Tetragonal CaMgAgGaSe4 from first principles

This crystal was derived from Mg2AgGaSe4 (I-42m; itself a constructed crystal) by replacing 50% of the Mg by Ca in an ordered pattern.

Method
The geometry is from HSE06 (our DFT code, 420 eV cutoff) under symmetry constraints. Values from r2SCAN (our DFT code) and the machine-learned potential PET-OMat-S follow a separate relaxation.

Computing times, on virtual CPUs of a shared Intel Xeon server
Method | k-points | One run
HSE06 (our DFT code) | 4×4×4 | 4.6 min on 2 CPUs
r2SCAN (our DFT code) | 6×6×6 | 3.9 min on 1 CPU
MS2 (GPAW) | 6×6×6 | not given
DD-PBE0 (VASP) | 3×3×3 | not given
PET-OMat-S | n/a | under 1 s on 1 CPU
One run is the wall time to compute the 8-atom cell from scratch, at fixed geometry with those k-points, plus any analysis of its bands, orbitals and charges, which differs between methods. One run of DD-PBE0 (VASP) leaves out the run for its permittivity. Semilocal runs correct the energies, forces and stresses of HSE06 (our DFT code) for a coarse k-mesh, and a single run's time leaves them out.

Structure
The crystal is tetragonal (I-4). Its primitive cell in POSCAR format:
CaMgAgGaSe4
1.0
-3.1137 3.1137 5.7519
3.1137 -3.1137 5.7519
3.1137 3.1137 -5.7519
Ca Mg Ga Se Ag
1 1 1 4 1
Direct
0.25 0.75 0.5
0.75 0.25 0.5
0.5 0.5 0
0.1371 0.5954 0.9642
0.4046 0.3689 0.5418
0.6311 0.1729 0.0358
0.8271 0.8629 0.4582
0 0 0

Properties
Property | Method and value
Band gap (eV) | HSE06 gives 2.41, r2SCAN gives 1.86
Formation energy (eV/atom) | HSE06 gives −1.113, r2SCAN gives −1.123, PET-OMat-S gives −0.966
Volume per atom (Å³) | HSE06 gives 27.88, r2SCAN gives 27.63, PET-OMat-S gives 28.41
Bulk modulus (GPa) | HSE06 gives 45, r2SCAN gives 47, PET-OMat-S gives 42
Harmonic-mean electron mass (m_e) | HSE06 gives 0.196, r2SCAN gives 0.198
Harmonic-mean hole mass (m_e) | HSE06 gives 1.93, r2SCAN gives 2.00

In HSE06 the gap is indirect. Local-orbital LDA in the program CP2K disagrees on the band gap, giving 1.25 eV.

Stability
At 0 K, PBEsol in our DFT code finds no imaginary vibration at the zone centre.